Relaxed structures: Fm-3m YB12(100) on Fd-3m C(100)

2 cells of YB12(100) on 9 of C(100), with [010] along [011]; the film is strained by +0.8% and +0.8% in the plane and −0.3% along its normal. The learned potential PET-MAD placed the film on the substrate, for up to three pairs of terminations. DFT then relaxed up to 6 Å on each side of the interface, with the rest of the substrate held and the rest of the film rigid, and the same atoms of each slab alone.

The interface (72 B, 144 C, 18 H and 6 Y atoms), relaxed in r2SCAN+rVV10:
240
Lattice="7.5494 0 0 0 7.5494 0 0 0 40.32" pbc="T T F"
H 2.271 1.26 7.36
H 4.787 1.26 7.36
H 7.304 1.26 7.36
H 2.271 3.776 7.36
H 4.787 3.776 7.36
H 7.304 3.776 7.36
H 2.271 6.293 7.36
H 4.787 6.293 7.36
H 7.304 6.293 7.36
H 1.154 1.255 8.125
H 3.671 1.255 8.125
H 6.187 1.255 8.125
H 1.154 3.772 8.125
H 3.671 3.772 8.125
H 6.187 3.772 8.125
H 1.154 6.288 8.125
H 3.671 6.288 8.125
H 6.187 6.288 8.125
C 0.148 1.259 8.377
C 2.665 1.259 8.377
C 5.181 1.259 8.377
C 0.148 3.775 8.377
C 2.665 3.775 8.377
C 5.181 3.775 8.377
C 0.148 6.292 8.377
C 2.665 6.292 8.377
C 5.181 6.292 8.377
C 2.511 0.001 9.212
C 5.028 0.001 9.212
C 7.544 0.001 9.212
C 2.511 2.517 9.212
C 5.028 2.517 9.212
C 7.544 2.517 9.212
C 2.511 5.034 9.212
C 5.028 5.034 9.212
C 7.544 5.034 9.212
C 1.256 0 10.111
C 3.773 0 10.111
C 6.289 0 10.111
C 1.256 2.517 10.111
C 3.773 2.517 10.111
C 6.289 2.517 10.111
C 1.256 5.033 10.111
C 3.773 5.033 10.111
C 6.289 5.033 10.111
C 1.259 1.258 10.994
C 3.775 1.258 10.994
C 6.292 1.258 10.994
C 1.259 3.775 10.994
C 3.775 3.775 10.994
C 6.292 3.775 10.994
C 1.259 6.291 10.994
C 3.775 6.291 10.994
C 6.292 6.291 10.994
C 0 1.258 11.882
C 2.516 1.258 11.882
C 5.033 1.258 11.882
C 0 3.774 11.882
C 2.516 3.774 11.882
C 5.033 3.774 11.882
C 0 6.291 11.882
C 2.516 6.291 11.882
C 5.033 6.291 11.882
C 0 0 12.768
C 2.517 0 12.768
C 5.033 0 12.768
C 0 2.517 12.768
C 2.517 2.517 12.768
C 5.033 2.517 12.768
C 0 5.033 12.768
C 2.517 5.033 12.768
C 5.033 5.033 12.768
C 1.258 0 13.658
C 3.775 0 13.658
C 6.291 0 13.658
C 1.258 2.517 13.658
C 3.775 2.517 13.658
C 6.291 2.517 13.658
C 1.258 5.033 13.658
C 3.775 5.033 13.658
C 6.291 5.033 13.658
C 1.258 1.258 14.548
C 3.775 1.258 14.548
C 6.291 1.258 14.548
C 1.258 3.775 14.548
C 3.775 3.775 14.548
C 6.291 3.775 14.548
C 1.258 6.291 14.548
C 3.775 6.291 14.548
C 6.291 6.291 14.548
C 0 1.258 15.437
C 2.517 1.258 15.437
C 5.033 1.258 15.437
C 0 3.775 15.437
C 2.517 3.775 15.437
C 5.033 3.775 15.437
C 0 6.291 15.437
C 2.517 6.291 15.437
C 5.033 6.291 15.437
C 0 0 16.327
C 2.517 0 16.327
C 5.033 0 16.327
C 0 2.517 16.327
C 2.517 2.517 16.327
C 5.033 2.517 16.327
C 0 5.033 16.327
C 2.517 5.033 16.327
C 5.033 5.033 16.327
C 1.258 0 17.217
C 3.775 0 17.217
C 6.291 0 17.217
C 1.258 2.517 17.217
C 3.775 2.517 17.217
C 6.291 2.517 17.217
C 1.258 5.033 17.217
C 3.775 5.033 17.217
C 6.291 5.033 17.217
C 3.781 1.249 18.092
C 1.248 1.254 18.086
C 6.29 1.251 18.134
C 1.247 3.784 18.092
C 3.783 3.779 18.087
C 6.289 3.782 18.132
C 1.245 6.288 18.095
C 3.787 6.295 18.096
C 6.291 6.291 18.138
C 2.509 1.25 18.916
C 2.52 3.783 18.915
C 2.516 6.29 18.919
C 0.006 1.251 19.031
C 5.034 1.251 19.041
C 5.026 3.778 19.031
C 7.544 3.781 19.039
C 5.037 6.292 19.05
C 7.546 6.291 19.05
C 2.515 2.516 19.723
C 2.52 5.05 19.765
C 2.512 7.531 19.764
C 0.03 2.517 19.917
C 5.001 2.515 19.921
C 0.017 5.042 19.973
C 5.003 5.04 19.964
C 0.029 7.541 19.967
C 5.015 7.539 19.974
C 3.658 0.008 20.732
C 1.356 2.51 20.702
C 3.674 2.521 20.702
C 1.373 5.022 20.731
C 3.683 5.032 20.763
C 1.35 7.548 20.763
C 6.354 0.005 20.943
C 6.292 2.515 20.852
C 6.227 5.024 20.942
C 1.693 1.291 21.489
C 3.291 1.288 21.519
C 1.739 3.742 21.52
C 3.338 3.74 21.489
C 1.734 6.239 21.633
C 3.296 6.34 21.631
C 6.264 1.308 21.707
C 6.317 3.722 21.707
C 6.29 6.289 21.984
B 3.868 1.09 22.932
B 1.163 3.941 22.933
B 5.615 1.3 23.088
B 6.966 3.73 23.089
B 7.251 5.497 23.147
B 5.33 7.082 23.147
B 1.395 5.652 23.156
B 3.636 6.928 23.155
Y 0.562 0.507 23.354
Y 4.47 4.523 23.354
B 4.506 1.877 24.371
B 0.526 3.153 24.371
B 3.205 0.514 24.468
B 1.827 4.516 24.467
B 5.72 0.484 24.593
B 6.861 4.546 24.594
B 0.585 5.83 24.629
B 4.447 6.749 24.628
B 1.943 0.662 25.635
B 0.619 1.881 25.577
B 4.414 3.15 25.576
B 3.091 4.369 25.633
B 6.911 0.632 25.747
B 5.672 4.398 25.75
B 4.392 5.572 25.766
B 0.641 7.007 25.766
Y 4.413 0.621 26.929
B 1.896 1.908 26.925
B 3.135 3.128 26.926
Y 0.619 4.409 26.929
B 6.926 1.918 26.954
B 5.655 3.108 26.953
B 3.103 5.636 26.975
B 5.684 5.662 27.006
B 1.929 6.938 26.974
B 6.897 6.923 27.007
B 1.903 0.629 28.228
B 6.908 0.627 28.237
B 0.629 1.9 28.233
B 4.406 3.13 28.232
B 3.133 4.402 28.237
B 5.678 4.404 28.228
B 4.404 5.675 28.233
B 0.631 6.905 28.232
B 3.165 0.629 29.445
B 6.939 4.404 29.445
B 5.648 0.628 29.451
B 4.405 1.923 29.469
B 0.629 3.107 29.468
B 1.873 4.403 29.451
B 0.631 5.698 29.469
B 4.404 6.882 29.468
Y 0.632 0.626 30.533
Y 4.407 4.401 30.533
B 3.142 1.912 30.733
B 5.667 1.917 30.732
B 1.891 3.114 30.73
B 6.917 3.118 30.732
B 1.892 5.692 30.732
B 6.917 5.687 30.733
B 3.143 6.893 30.732
B 5.666 6.889 30.73
B 2.938 0.629 31.949
B 5.872 0.629 31.939
B 2.097 4.404 31.939
B 6.713 4.404 31.949
B 4.407 1.576 32.16
B 0.631 3.457 32.157
B 0.632 5.351 32.16
B 4.406 7.231 32.157
B 1.473 0.627 32.958
B 7.332 0.624 32.955
B 0.629 2.054 32.993
B 4.405 2.977 33.005
B 3.557 4.399 32.955
B 5.248 4.402 32.958
B 4.403 5.829 32.993
B 0.63 6.752 33.005

The strained slab of Fm-3m YB12(100) alone (72 B and 6 Y atoms), relaxed in r2SCAN+rVV10:
78
Lattice="7.5494 0 0 0 7.5494 0 0 0 23.04" pbc="T T F"
B 1.661 3.354 6.634
B 7.139 3.354 6.635
B 1.66 5.449 6.634
B 7.14 5.448 6.634
Y 0.625 0.627 6.742
Y 4.4 4.401 6.711
B 2.858 2.171 6.904
B 5.942 2.17 6.902
B 2.858 6.632 6.902
B 5.943 6.631 6.902
B 3.015 0.627 7.663
B 5.787 0.626 7.66
B 4.399 2.056 7.659
B 4.4 6.747 7.659
B 0.626 3.079 7.988
B 1.873 4.401 8.009
B 6.928 4.401 8.01
B 0.626 5.723 7.988
B 1.933 0.626 9.063
B 6.869 0.626 9.06
B 0.626 1.837 9.105
B 4.401 3.159 9.055
B 3.12 4.401 9.123
B 5.683 4.401 9.126
B 4.401 5.643 9.055
B 0.626 6.965 9.105
Y 4.399 0.626 10.304
B 1.927 1.868 10.346
B 6.872 1.861 10.347
B 1.927 6.934 10.346
B 6.873 6.94 10.347
B 3.146 3.112 10.353
B 5.654 3.107 10.351
Y 0.627 4.401 10.381
B 3.146 5.69 10.352
B 5.654 5.696 10.351
B 1.9 0.627 11.614
B 6.904 0.625 11.623
B 0.626 1.898 11.619
B 4.403 3.128 11.618
B 3.13 4.4 11.623
B 5.675 4.402 11.614
B 4.401 5.673 11.619
B 0.628 6.903 11.618
B 3.162 0.627 12.831
B 5.645 0.626 12.837
B 1.87 4.401 12.837
B 6.936 4.402 12.831
B 4.402 1.921 12.855
B 0.626 3.105 12.855
B 0.627 5.696 12.855
B 4.401 6.88 12.855
Y 0.629 0.624 13.919
Y 4.404 4.399 13.919
B 3.139 1.91 14.119
B 5.664 1.916 14.118
B 1.888 3.113 14.116
B 6.914 3.117 14.118
B 1.889 5.69 14.118
B 6.914 5.685 14.119
B 3.139 6.891 14.118
B 5.662 6.887 14.116
B 2.935 0.628 15.335
B 5.869 0.628 15.325
B 2.094 4.402 15.325
B 6.71 4.402 15.335
B 4.404 1.574 15.546
B 0.628 3.455 15.544
B 0.629 5.349 15.546
B 4.403 7.23 15.544
B 1.47 0.625 16.344
B 7.329 0.622 16.341
B 3.554 4.397 16.341
B 5.245 4.4 16.344
B 0.625 2.053 16.38
B 4.402 2.975 16.392
B 4.4 5.827 16.38
B 0.627 6.75 16.392

The interface (72 B, 144 C, 18 H and 6 Y atoms), relaxed in r2SCAN+rVV10:
240
Lattice="7.5494 0 0 0 7.5494 0 0 0 38.4" pbc="T T F"
H 2.271 1.26 6.589
H 4.787 1.26 6.589
H 7.304 1.26 6.589
H 2.271 3.776 6.589
H 4.787 3.776 6.589
H 7.304 3.776 6.589
H 2.271 6.293 6.589
H 4.787 6.293 6.589
H 7.304 6.293 6.589
H 1.154 1.255 7.354
H 3.671 1.255 7.354
H 6.187 1.255 7.354
H 1.154 3.772 7.354
H 3.671 3.772 7.354
H 6.187 3.772 7.354
H 1.154 6.288 7.354
H 3.671 6.288 7.354
H 6.187 6.288 7.354
C 0.148 1.259 7.606
C 2.665 1.259 7.606
C 5.181 1.259 7.606
C 0.148 3.775 7.606
C 2.665 3.775 7.606
C 5.181 3.775 7.606
C 0.148 6.292 7.606
C 2.665 6.292 7.606
C 5.181 6.292 7.606
C 2.511 0.001 8.441
C 5.028 0.001 8.441
C 7.544 0.001 8.441
C 2.511 2.517 8.441
C 5.028 2.517 8.441
C 7.544 2.517 8.441
C 2.511 5.034 8.441
C 5.028 5.034 8.441
C 7.544 5.034 8.441
C 1.256 0 9.34
C 3.773 0 9.34
C 6.289 0 9.34
C 1.256 2.517 9.34
C 3.773 2.517 9.34
C 6.289 2.517 9.34
C 1.256 5.033 9.34
C 3.773 5.033 9.34
C 6.289 5.033 9.34
C 1.259 1.258 10.223
C 3.775 1.258 10.223
C 6.292 1.258 10.223
C 1.259 3.775 10.223
C 3.775 3.775 10.223
C 6.292 3.775 10.223
C 1.259 6.291 10.223
C 3.775 6.291 10.223
C 6.292 6.291 10.223
C 0 1.258 11.111
C 2.516 1.258 11.111
C 5.033 1.258 11.111
C 0 3.774 11.111
C 2.516 3.774 11.111
C 5.033 3.774 11.111
C 0 6.291 11.111
C 2.516 6.291 11.111
C 5.033 6.291 11.111
C 0 0 11.997
C 2.517 0 11.997
C 5.033 0 11.997
C 0 2.517 11.997
C 2.517 2.517 11.997
C 5.033 2.517 11.997
C 0 5.033 11.997
C 2.517 5.033 11.997
C 5.033 5.033 11.997
C 1.258 0 12.887
C 3.775 0 12.887
C 6.291 0 12.887
C 1.258 2.517 12.887
C 3.775 2.517 12.887
C 6.291 2.517 12.887
C 1.258 5.033 12.887
C 3.775 5.033 12.887
C 6.291 5.033 12.887
C 1.258 1.258 13.777
C 3.775 1.258 13.777
C 6.291 1.258 13.777
C 1.258 3.775 13.777
C 3.775 3.775 13.777
C 6.291 3.775 13.777
C 1.258 6.291 13.777
C 3.775 6.291 13.777
C 6.291 6.291 13.777
C 0 1.258 14.666
C 2.517 1.258 14.666
C 5.033 1.258 14.666
C 0 3.775 14.666
C 2.517 3.775 14.666
C 5.033 3.775 14.666
C 0 6.291 14.666
C 2.517 6.291 14.666
C 5.033 6.291 14.666
C 0 0 15.556
C 2.517 0 15.556
C 5.033 0 15.556
C 0 2.517 15.556
C 2.517 2.517 15.556
C 5.033 2.517 15.556
C 0 5.033 15.556
C 2.517 5.033 15.556
C 5.033 5.033 15.556
C 1.258 0 16.446
C 3.775 0 16.446
C 6.291 0 16.446
C 1.258 2.517 16.446
C 3.775 2.517 16.446
C 6.291 2.517 16.446
C 1.258 5.033 16.446
C 3.775 5.033 16.446
C 6.291 5.033 16.446
C 1.25 1.26 17.317
C 3.79 1.258 17.322
C 1.232 3.775 17.325
C 3.778 3.775 17.33
C 1.254 6.289 17.317
C 3.788 6.291 17.322
C 6.296 1.26 17.357
C 6.288 3.775 17.37
C 6.295 6.29 17.358
C 2.522 1.247 18.147
C 2.482 3.772 18.146
C 2.522 6.3 18.152
C 0.012 1.267 18.253
C 5.04 1.251 18.265
C 5.037 3.775 18.276
C 7.536 3.773 18.298
C 0.014 6.281 18.251
C 5.039 6.296 18.267
C 2.565 0.001 19.018
C 2.486 2.492 18.968
C 2.484 5.052 18.968
C 0.065 7.548 19.095
C 5.064 0 19.193
C 5.013 2.491 19.178
C 7.54 2.53 19.233
C 7.543 5.018 19.231
C 5.015 5.056 19.18
C 1.387 0 19.899
C 3.65 2.493 19.874
C 3.65 5.054 19.871
C 6.416 -0.001 19.996
C 1.334 2.512 20.018
C 1.334 5.036 20.023
C 3.733 7.544 20.105
C 6.232 2.5 20.218
C 6.237 5.051 20.216
C 3.422 3.775 20.579
C 1.637 1.199 20.815
C 1.766 3.772 20.777
C 1.637 6.351 20.817
C 3.352 1.354 20.857
C 3.353 6.188 20.858
C 6.426 1.156 20.985
C 6.428 6.394 20.986
C 6.086 3.776 21.169
B 4.482 3.782 21.831
B 0.195 1.18 21.945
B 0.196 6.37 21.947
B 5.922 0.001 22.013
B 2.726 3.764 22.112
B 1.456 0.001 22.2
B 3.769 2.131 22.234
B 3.786 5.422 22.235
B 6.942 3.775 22.609
B 1.235 3.778 23.12
B 0.165 2.365 23.234
B 0.164 5.186 23.234
B 2.531 0.002 23.514
B 5.25 0 23.549
B 3.901 1.075 23.461
B 3.899 6.477 23.466
Y 3.859 3.776 24.42
Y 0.129 0.001 24.532
B 1.397 2.549 24.531
B 6.392 2.609 24.464
B 6.393 4.944 24.466
B 1.395 5.005 24.532
B 2.594 1.323 24.64
B 5.194 1.354 24.615
B 2.592 6.231 24.641
B 5.196 6.199 24.616
B 2.626 0.002 25.843
B 5.198 0.002 25.807
B 3.903 1.295 25.815
B 0.111 2.544 25.817
B 1.409 3.776 25.79
B 6.366 3.776 25.76
B 0.111 5.008 25.82
B 3.903 6.257 25.814
B 1.396 0.003 27.019
B 6.402 0.001 27.012
B 0.124 1.274 27.015
B 3.9 2.502 27.018
B 2.628 3.776 27.012
B 5.171 3.777 27.019
B 3.899 5.049 27.015
B 0.126 6.276 27.018
Y 3.9 0.002 28.291
B 1.404 1.289 28.26
B 6.392 1.279 28.261
B 2.618 2.5 28.262
B 5.18 2.492 28.26
Y 0.126 3.777 28.291
B 2.617 5.054 28.261
B 5.179 5.064 28.26
B 1.405 6.266 28.26
B 6.392 6.275 28.262
B 1.4 0.004 29.494
B 6.401 0.003 29.508
B 0.124 1.273 29.501
B 3.9 2.508 29.503
B 2.626 3.778 29.508
B 5.175 3.778 29.494
B 3.899 5.048 29.501
B 0.125 6.282 29.503
B 2.599 0.002 30.75
B 6.374 3.777 30.75
B 5.209 0.003 30.772
B 3.897 1.315 30.764
B 0.123 2.467 30.758
B 1.434 3.778 30.772
B 0.123 5.089 30.764
B 3.898 6.242 30.758
Y 0.123 0.002 31.863
B 2.588 1.297 31.878
B 5.207 1.324 31.869
B 1.428 2.454 31.866
B 6.369 2.482 31.879
Y 3.898 3.777 31.863
B 1.432 5.098 31.869
B 6.363 5.072 31.878
B 5.203 6.228 31.866
B 2.595 6.257 31.879

The strained slab of Fm-3m YB12(100) alone (72 B and 6 Y atoms), relaxed in r2SCAN+rVV10:
78
Lattice="7.5494 0 0 0 7.5494 0 0 0 23.04" pbc="T T F"
B 0.052 0.842 6.7
B 3.826 2.93 6.697
B 2.415 3.773 6.708
B 5.239 3.773 6.709
B 3.826 4.616 6.7
B 0.052 6.705 6.697
B 1.464 7.547 6.709
B 6.19 7.547 6.708
B 0.993 3.773 7.515
B 6.661 3.773 7.515
B 2.886 7.548 7.515
B 4.768 7.548 7.515
B 3.827 1.471 7.711
B 0.053 2.301 7.713
B 0.053 5.246 7.711
B 3.828 6.075 7.713
B 2.57 1.267 8.965
B 5.085 1.269 8.963
B 1.312 2.504 8.964
B 6.343 2.507 8.965
B 1.311 5.044 8.963
B 6.345 5.041 8.964
B 2.568 6.282 8.965
B 5.087 6.279 8.964
Y 3.829 3.773 9.179
Y 0.055 7.548 9.179
B 2.527 -0.001 10.224
B 1.357 3.774 10.219
B 6.301 3.774 10.224
B 5.132 7.548 10.219
B 3.829 1.236 10.291
B 0.054 2.537 10.29
B 0.054 5.01 10.291
B 3.828 6.311 10.29
B 1.327 0 11.477
B 0.055 1.272 11.472
B 3.831 2.499 11.476
B 2.558 3.774 11.47
B 5.101 3.775 11.477
B 3.829 5.047 11.472
B 0.056 6.274 11.476
B 6.333 7.548 11.47
Y 3.831 0 12.749
B 1.335 1.287 12.718
B 6.322 1.277 12.719
B 2.548 2.498 12.72
B 5.11 2.489 12.718
Y 0.056 3.774 12.749
B 2.548 5.051 12.719
B 5.109 5.062 12.718
B 1.335 6.264 12.718
B 6.323 6.273 12.72
B 1.33 0.001 13.952
B 6.331 0.001 13.966
B 0.055 1.27 13.959
B 3.83 2.505 13.961
B 2.556 3.776 13.966
B 5.105 3.776 13.952
B 3.83 5.045 13.959
B 0.056 6.28 13.961
B 2.529 0 15.208
B 5.14 0.001 15.23
B 3.828 1.312 15.222
B 0.053 2.464 15.216
B 1.365 3.775 15.23
B 6.304 3.775 15.208
B 0.053 5.087 15.222
B 3.828 6.239 15.216
Y 0.054 0 16.321
B 2.518 1.295 16.336
B 5.137 1.321 16.327
B 1.358 2.451 16.324
B 6.3 2.48 16.337
Y 3.828 3.774 16.321
B 1.363 5.096 16.327
B 6.293 5.069 16.336
B 5.133 6.226 16.324
B 2.525 6.254 16.337
